Relaxed surfaces of Na3Cu4O8 (P-1)

Miller indices refer to the conventional cell with roughly a = 6.2 Å, b = 5.5 Å, c = 5.5 Å, alpha = 75.6°, beta = 88.8°, gamma = 90.0°. A slab's termination, or an adsorbate's site, needn't be the most stable one. Unless it was free, the lattice is the bulk crystal's, which may come from another functional.

A (20-1) slab with F added as an adsorbate (32 Cu, 1 F, 24 Na and 64 O atoms, net moment 8.8 μB), relaxed in r2SCAN with the first 60 atoms held:
121
Lattice="10.8365 0 0 -2.7403 12.5233 0 0 0 23.1383" pbc="T T F"
O 1.343 4.399 6.179
O 4.068 4.398 6.177
O 6.761 4.399 6.179
O 9.486 4.398 6.177
O -1.376 8.118 6.343
O 4.042 8.118 6.343
Na 2.689 0.005 6.374
Na 8.107 0.005 6.374
Cu -0.004 3.189 6.387
Cu 2.705 3.215 6.383
Cu 5.414 3.189 6.387
Cu 8.124 3.215 6.383
O -1.352 10.52 6.418
O 4.066 10.52 6.418
Na -0.015 6.248 6.46
Na 2.72 6.247 6.548
Na 5.403 6.248 6.46
Na 8.139 6.247 6.548
Cu -0.017 9.307 6.482
Cu 2.701 9.331 6.469
Cu 5.402 9.307 6.482
Cu 8.119 9.331 6.469
O 1.327 10.514 6.546
O 6.745 10.514 6.546
O 1.37 2.018 6.609
O 4.04 2.017 6.611
O 6.788 2.018 6.609
O 9.458 2.017 6.611
O 1.353 8.096 6.58
O 6.772 8.096 6.58
O -0.036 12.274 8.746
O 5.382 12.274 8.746
O 0.009 5.928 8.798
O 5.427 5.928 8.798
O 2.691 5.925 8.873
O 8.11 5.925 8.873
O 2.689 12.269 8.892
O 8.107 12.269 8.892
Na 1.342 1.647 8.988
Na 4.075 1.645 9.006
Na 6.76 1.647 8.988
Na 9.493 1.645 9.006
Cu 1.347 4.725 9.048
Cu 4.063 4.747 9.049
Cu 6.765 4.725 9.048
Cu 9.481 4.747 9.049
Na 1.331 7.914 9.028
Na 6.749 7.914 9.028
Cu -1.384 11.06 9
Cu 1.33 11.076 8.973
Cu 4.034 11.06 9
Cu 6.748 11.076 8.973
O -0.014 3.538 9.14
O 5.405 3.538 9.14
O -0.015 9.888 9.225
O 5.403 9.888 9.225
O 2.715 3.533 9.275
O 8.133 3.533 9.275
O 2.668 9.884 9.278
O 8.087 9.884 9.278
O 1.385 1.315 11.366
O 4.072 1.317 11.415
O 6.812 1.318 11.369
O 9.492 1.316 11.425
O 1.326 7.686 11.37
O 6.757 7.686 11.364
O 1.349 5.275 11.52
O 6.768 5.274 11.512
Cu -0.017 6.454 11.542
Cu 2.694 6.478 11.503
Cu 5.406 6.458 11.497
Cu 8.116 6.472 11.539
O 4.061 7.664 11.526
Cu 0.022 0.139 11.64
Cu 5.443 0.144 11.641
Na 2.621 3.295 11.626
O 4.037 5.26 11.616
O -1.359 7.659 11.596
Na 2.714 9.562 11.623
Na 5.397 9.567 11.624
Cu 2.728 0.126 11.676
Cu 8.15 0.124 11.671
Na 8.069 3.301 11.671
O 9.455 5.258 11.721
Na -0.026 9.564 11.65
Na 8.133 9.558 11.653
O -1.372 11.454 11.75
O 4.048 11.456 11.744
O 1.355 11.448 11.883
O 6.774 11.446 11.892
Na 4.181 4.892 13.87
O 2.78 0.647 14.034
O 2.741 3.051 14.023
Na 9.586 4.92 14.026
O 0.066 9.158 14.046
O 2.736 9.154 13.979
O 5.489 9.152 13.99
O 8.16 9.157 14.046
O 8.209 0.643 14.102
Cu 4.126 1.857 14.115
O 0.047 0.634 14.241
O 5.461 0.637 14.154
Cu 1.405 1.828 14.164
Cu 6.837 1.824 14.153
Cu 9.551 1.851 14.226
O 5.507 3.022 14.241
O 8.182 3.055 14.157
Cu 1.398 7.952 14.201
Cu 4.113 7.976 14.171
Cu 6.829 7.951 14.212
Na 1.421 11.156 14.246
O 2.755 6.77 14.304
O 5.472 6.774 14.341
Cu -1.305 7.985 14.29
Na 6.831 11.159 14.254
O 0.081 3.031 14.42
O 0.047 6.782 14.505
O 8.183 6.782 14.513
Na 1.993 4.835 15.486
Na 6.177 4.91 15.63
F 4.074 4.783 16.089

A (20-1) slab (32 Cu, 24 Na and 64 O atoms, net moment 7.7 μB), relaxed in r2SCAN with the first 60 atoms held:
120
Lattice="10.8365 0 0 -2.7403 12.5233 0 0 0 23.1383" pbc="T T F"
O 1.343 4.399 6.179
O 4.068 4.398 6.177
O 6.761 4.399 6.179
O 9.486 4.398 6.177
O -1.376 8.118 6.343
O 4.042 8.118 6.343
Na 2.689 0.005 6.374
Na 8.107 0.005 6.374
Cu -0.004 3.189 6.387
Cu 2.705 3.215 6.383
Cu 5.414 3.189 6.387
Cu 8.124 3.215 6.383
O -1.352 10.52 6.418
O 4.066 10.52 6.418
Na -0.015 6.248 6.46
Na 2.72 6.247 6.548
Na 5.403 6.248 6.46
Na 8.139 6.247 6.548
Cu -0.017 9.307 6.482
Cu 2.701 9.331 6.469
Cu 5.402 9.307 6.482
Cu 8.119 9.331 6.469
O 1.327 10.514 6.546
O 6.745 10.514 6.546
O 1.37 2.018 6.609
O 4.04 2.017 6.611
O 6.788 2.018 6.609
O 9.458 2.017 6.611
O 1.353 8.096 6.58
O 6.772 8.096 6.58
O -0.036 12.274 8.746
O 5.382 12.274 8.746
O 0.009 5.928 8.798
O 5.427 5.928 8.798
O 2.691 5.925 8.873
O 8.11 5.925 8.873
O 2.689 12.269 8.892
O 8.107 12.269 8.892
Na 1.342 1.647 8.988
Na 4.075 1.645 9.006
Na 6.76 1.647 8.988
Na 9.493 1.645 9.006
Cu 1.347 4.725 9.048
Cu 4.063 4.747 9.049
Cu 6.765 4.725 9.048
Cu 9.481 4.747 9.049
Na 1.331 7.914 9.028
Na 6.749 7.914 9.028
Cu -1.384 11.06 9
Cu 1.33 11.076 8.973
Cu 4.034 11.06 9
Cu 6.748 11.076 8.973
O -0.014 3.538 9.14
O 5.405 3.538 9.14
O -0.015 9.888 9.225
O 5.403 9.888 9.225
O 2.715 3.533 9.275
O 8.133 3.533 9.275
O 2.668 9.884 9.278
O 8.087 9.884 9.278
O 1.381 1.323 11.361
O 4.064 1.32 11.413
O 6.799 1.323 11.361
O 9.483 1.319 11.413
O 1.334 7.677 11.364
O 6.753 7.677 11.364
O -1.355 7.67 11.488
O 4.063 7.67 11.487
Cu 0.015 0.147 11.638
Cu 5.434 0.147 11.637
Na 2.708 3.295 11.608
Na 8.127 3.295 11.609
Cu -0.013 6.462 11.586
Cu 2.702 6.485 11.586
Cu 5.405 6.462 11.584
Cu 8.12 6.485 11.586
Na -0.026 9.565 11.636
Na 2.708 9.561 11.646
Na 5.392 9.565 11.635
Na 8.126 9.561 11.646
Cu 2.72 0.131 11.666
Cu 8.138 0.131 11.666
O -1.38 11.461 11.748
O 4.038 11.461 11.748
O 1.358 5.285 11.771
O 4.04 5.281 11.829
O 6.776 5.285 11.77
O 9.458 5.281 11.832
O 1.345 11.455 11.892
O 6.763 11.455 11.892
O 0.019 9.187 14.028
O 2.69 9.185 14.027
O 5.437 9.187 14.027
O 8.108 9.185 14.028
O 2.73 0.688 14.084
O 8.149 0.688 14.085
Cu 4.074 1.896 14.149
Cu 9.492 1.896 14.149
O 2.704 3.107 14.051
O 8.122 3.107 14.052
Na 1.341 4.957 14.108
Na 6.759 4.958 14.107
O -0.009 0.682 14.213
O 5.409 0.682 14.214
Cu 1.356 1.872 14.162
Cu 6.775 1.872 14.163
Na 4.077 4.954 14.157
Na 9.494 4.954 14.159
O 0.015 3.084 14.294
O 5.434 3.084 14.294
Cu -1.355 8.014 14.252
Cu 1.354 7.989 14.253
Cu 4.063 8.014 14.251
Cu 6.772 7.989 14.253
Na 1.37 11.196 14.26
Na 6.787 11.196 14.26
O -0.009 6.805 14.46
O 2.717 6.803 14.456
O 5.409 6.805 14.459
O 8.135 6.803 14.458
